Relaxed surfaces of MnPd6Bi (P4/mmm)

Miller indices refer to the conventional cell with roughly a = 4.0 Å, c = 8.0 Å. A slab's termination, or an adsorbate's site, needn't be the most stable one. Unless it was free, the lattice is the bulk crystal's, which may come from another functional.

A (001) slab with Bi3Pd7 beyond the crystal's formula (Bi4MnPd13, net moment 4.9 μB), relaxed in r2SCAN:
18
Lattice="4.0115 0 0 0 4.0115 0 0 0 30.4051" pbc="T T F"
Bi 0 0 6.872
Pd 2.006 2.006 7.178
Pd 2.006 0 9.108
Pd 0 2.006 9.108
Pd 2.006 2.006 11.179
Bi 0 0 11.252
Pd 2.006 0 13.303
Pd 0 2.006 13.303
Mn 0 0 15.203
Pd 2.006 2.006 15.203
Pd 2.006 0 17.102
Pd 0 2.006 17.102
Bi 0 0 19.153
Pd 2.006 2.006 19.226
Pd 2.006 0 21.297
Pd 0 2.006 21.297
Pd 2.006 2.006 23.227
Bi 0 0 23.533

A (001) slab with BiPd beyond the crystal's formula (Bi3Mn2Pd13, net moment 9.7 μB), relaxed in r2SCAN:
18
Lattice="4.0115 0 0 0 4.0115 0 0 0 30.4051" pbc="T T F"
Bi 0 0 7.286
Pd 2.006 2.006 7.355
Pd 2.006 0 9.335
Pd 0 2.006 9.335
Mn 0 0 11.241
Pd 2.006 2.006 11.216
Pd 2.006 0 13.115
Pd 0 2.006 13.115
Bi 0 0 15.203
Pd 2.006 2.006 15.203
Pd 2.006 0 17.29
Pd 0 2.006 17.29
Mn 0 0 19.164
Pd 2.006 2.006 19.189
Pd 2.006 0 21.07
Pd 0 2.006 21.07
Bi 0 0 23.119
Pd 2.006 2.006 23.05

A (001) slab with Bi2 beyond the crystal's formula (Bi6Mn4Pd24, net moment 19.5 μB), relaxed in r2SCAN:
34
Lattice="4.0115 0 0 0 8.0229 0 0 0 30.4051" pbc="T T F"
Bi 0 0.012 7.399
Pd 2.006 2.006 7.371
Bi 0 3.999 7.399
Pd 2.006 4.034 9.326
Pd 0 6.017 9.267
Pd 2.006 8 9.326
Pd 0 2.006 9.372
Pd 2.006 2.006 11.221
Pd 2.006 6.017 11.197
Mn 0 4.029 11.258
Mn 0 8.005 11.258
Pd 0 2.006 13.113
Pd 2.006 4.015 13.112
Pd 0 6.017 13.111
Pd 2.006 8.02 13.112
Bi 0 0 15.203
Pd 2.006 2.006 15.207
Bi 0 4.011 15.203
Pd 2.006 6.017 15.198
Pd 2.006 0.003 17.293
Pd 0 2.006 17.294
Pd 2.006 4.008 17.293
Pd 0 6.017 17.293
Mn 0 0.018 19.147
Mn 0 3.993 19.147
Pd 2.006 2.006 19.208
Pd 2.006 6.017 19.184
Pd 0 6.017 21.033
Pd 2.006 0.023 21.079
Pd 0 2.006 21.138
Pd 2.006 3.988 21.079
Bi 0 4.024 23.006
Pd 2.006 6.017 23.034
Bi 0 8.01 23.006
